Relaxed structures from a DFT study of the aqueous cleavage of the Si-N bond of SiF3-NHSiH3 (a cluster model of silicon nitride) by water (helped by H3PO4); 3 further explicit waters

They can include metastable forms and fragments. Learned potentials proposed many of the starting structures.

The reactants' complex (3 F, 15 H, 1 N, 8 O, 1 P and 2 Si atoms, singlet), relaxed in B3LYP-D4 in a continuum of water:
30
pbc="F F F"
F 3.508 -2.228 1
Si 2.464 -1.197 0.384
F 3.086 0.261 0.589
F 2.551 -1.425 -1.195
N 0.961 -1.366 1.061
Si 0.227 -2.704 1.911
O -0.148 -0.724 -2.523
O -1.665 2.656 -0.895
P -0.479 1.916 -0.189
O -0.915 0.785 0.689
O 0.229 3.093 0.55
O 0.55 1.437 -1.28
O -3.45 1.105 -1.935
O -2.247 -1.082 -0.81
O 2.056 2.432 2.255
H 0.317 -0.562 0.918
H -0.996 -3.148 1.201
H -0.147 -2.297 3.287
H 1.214 -3.805 1.959
H 0.555 -1.384 -2.422
H -2.371 2.056 -1.33
H -0.895 -1.044 -1.96
H -1.824 -0.519 -0.118
H 0.291 0.586 -1.782
H -3.381 1.068 -2.902
H 0.96 2.837 1.214
H -3.164 0.216 -1.616
H -2.561 -1.883 -0.366
H 2.618 1.755 1.839
H 2.656 3.166 2.466

The products' complex (3 F, 15 H, 1 N, 8 O, 1 P and 2 Si atoms, singlet), relaxed in B3LYP-D4 in a continuum of water:
30
pbc="F F F"
F 3.505 2.188 1
Si 2.178 2.905 0.495
F 2.075 2.616 -1.068
F 2.462 4.469 0.595
N -1.337 1.779 -0.477
Si -2.829 1.123 0.376
O 0.091 -0.132 -2.031
O 0.767 0.325 2.398
P 0.774 -0.804 1.382
O 1.286 -2.125 1.869
O 1.637 -0.326 0.124
O -0.723 -0.91 0.839
O 0.875 2.511 1.299
O -0.851 -2.579 -1.237
O 1.144 -4.011 -0.11
H -0.615 2.109 0.195
H -3.861 2.149 0.118
H -3.177 -0.153 -0.266
H -2.516 1.033 1.809
H 0.438 0.015 -2.923
H -0.864 1.07 -1.085
H -1.561 2.581 -1.081
H 1.234 -3.394 0.662
H 1.126 -0.205 -0.726
H 0.816 1.563 1.827
H -0.858 -1.577 0.106
H -0.289 -1.04 -2.011
H -1.654 -3.087 -1.428
H -0.166 -3.229 -0.923
H 0.895 -4.865 0.274

An intermediate (3 F, 15 H, 1 N, 8 O, 1 P and 2 Si atoms, singlet), relaxed in B3LYP-D4 in a continuum of water:
30
pbc="F F F"
F -1.829 -1.63 2.179
Si -0.529 -0.891 1.424
F 0.556 -1.303 2.619
F -0.903 0.593 2.142
N -0.169 -2.592 0.553
Si -1.055 -3.101 -0.941
O -1.023 1.493 -1.471
O 3.004 0.624 -0.069
P 1.828 -0.293 -0.561
O 1.312 0.312 -1.93
O 2.297 -1.693 -0.715
O 0.657 -0.102 0.43
O 2.331 3.081 0.378
O -1.75 -0.502 0.029
O -0.383 2.896 0.731
H 2.478 3.638 -0.402
H -0.733 -2.147 -2.014
H -2.494 -3.168 -0.631
H -0.538 -4.447 -1.277
H -1.608 1.878 -2.141
H 0.443 0.804 -1.862
H 1.351 3.077 0.516
H -0.299 -3.311 1.276
H 0.84 -2.615 0.327
H -0.862 2.184 -0.776
H 2.756 1.602 0.088
H -2.689 -0.462 0.277
H -1.541 0.269 -0.597
H -0.578 2.15 1.338
H -0.87 3.659 1.079

An intermediate (3 F, 15 H, 1 N, 8 O, 1 P and 2 Si atoms, singlet), relaxed in B3LYP-D4 in a continuum of water:
30
pbc="F F F"
F -1.952 -0.092 3.003
Si -0.99 -0.391 1.718
F 0.382 -0.227 2.744
F -2.376 -0.491 0.728
N -0.452 -1.96 1.234
Si 0.745 -2.926 2.065
O 0.619 2.708 -2.757
O 0.519 3.097 -0.087
P 0.757 1.89 0.736
O 1.181 2.328 2.195
O 1.934 0.98 0.231
O -0.513 0.986 0.839
O 1.035 -1.075 -1.137
O -0.403 0.385 -2.793
O -2.673 0.702 -1.683
H 1.639 -1.747 -1.492
H 0.489 -3.048 3.521
H 2.107 -2.381 1.863
H 0.679 -4.281 1.461
H 1.544 2.726 -3.051
H 1.204 1.572 2.816
H 0.51 -1.513 -0.423
H -1.142 -2.501 0.71
H 1.684 0.199 -0.352
H 0.641 2.927 -1.789
H -1.336 0.495 -2.361
H 0.048 1.32 -2.801
H 0.138 -0.214 -2.191
H -3.395 0.253 -2.149
H -2.623 0.277 -0.799

An intermediate (3 F, 15 H, 1 N, 8 O, 1 P and 2 Si atoms, singlet), relaxed in B3LYP-D4 in a continuum of water:
30
pbc="F F F"
F 0.757 -1.809 1.363
Si 1.448 -1.431 -0.078
F 2.194 -2.641 -0.869
F 2.861 -0.987 0.688
N -0.217 -2.046 -0.896
Si -0.957 -3.585 -0.283
O -1.149 0.271 2.096
O -0.769 1.217 -2.029
P -2.065 1.426 -1.151
O -2.188 0.148 -0.236
O -3.248 1.642 -2.007
O -1.818 2.66 -0.204
O 2.581 2.193 0.022
O 0.239 2.548 1.424
O 1.213 0.033 -0.791
H -0.923 -1.297 -0.781
H -1.765 -3.223 0.895
H 0.136 -4.515 0.056
H -1.8 -4.125 -1.37
H -0.554 1.052 2.003
H -0.558 -0.496 2.175
H 0 0.762 -1.567
H -1.788 0.197 0.714
H -1.003 2.637 0.393
H 2.784 2.864 -0.651
H 3.406 2.066 0.518
H 0.309 3.298 2.035
H 1.114 2.476 0.972
H 1.825 0.77 -0.529
H -0.067 -2.106 -1.911

An intermediate (3 F, 15 H, 1 N, 8 O, 1 P and 2 Si atoms, singlet), relaxed in B3LYP-D4 in a continuum of water:
30
pbc="F F F"
F 1.628 2.059 0.826
Si 1.25 0.457 1.138
F 2.805 0.099 1.425
F 0.341 0.896 2.409
N 0.79 -1.371 1.524
Si 1.307 -2.64 0.332
O -2.586 1.432 1.03
O 0.63 0.187 -0.379
P -0.048 0.93 -1.603
O -0.998 1.969 -1.126
O 1.093 1.456 -2.532
O -0.654 -0.209 -2.47
O 2.536 3.326 -1.485
O -2.061 -1.204 1.247
O -2.379 -1.731 -1.387
H -0.253 -1.395 1.578
H 2.564 -2.2 -0.3
H 1.51 -3.885 1.103
H 0.218 -2.792 -0.647
H -2.234 1.946 1.772
H -2.017 1.675 0.258
H 1.117 -1.612 2.468
H 2.37 3.1 -0.55
H 1.643 2.236 -2.17
H 2.178 4.222 -1.598
H -2.131 -2.653 -1.557
H -2.675 -1.629 1.864
H -2.291 -0.235 1.254
H -1.358 -0.821 -2.022
H -2.295 -1.613 -0.403

An intermediate (3 F, 15 H, 1 N, 8 O, 1 P and 2 Si atoms, singlet), relaxed in B3LYP-D4 in a continuum of water:
30
pbc="F F F"
F 0.397 1.804 1.326
Si 0.169 0.106 1.463
F 0.108 -1.574 1.52
F 0.24 0.226 3.139
N 2.115 -0.049 1.43
Si 2.99 -0.296 -0.137
O -1.578 0.263 1.411
O 0.208 -0.012 -0.35
P -0.634 0.453 -1.534
O -1.991 0.99 -0.973
O 0.071 1.561 -2.353
O -0.869 -0.676 -2.552
O 1.02 3.36 -0.819
O -2.941 -2.045 0.752
O -1.95 -2.728 -1.64
H 2.352 -0.822 2.065
H 2.792 0.894 -0.978
H 4.421 -0.426 0.224
H 2.512 -1.546 -0.75
H -2.033 0.797 0.036
H -1.959 0.743 2.161
H 2.492 0.785 1.896
H 0.893 2.903 0.041
H 0.475 2.328 -1.786
H 1.981 3.447 -0.924
H -1.286 -3.418 -1.479
H -3.873 -1.788 0.673
H -2.473 -1.227 1.047
H -1.324 -1.559 -2.171
H -2.323 -2.496 -0.74
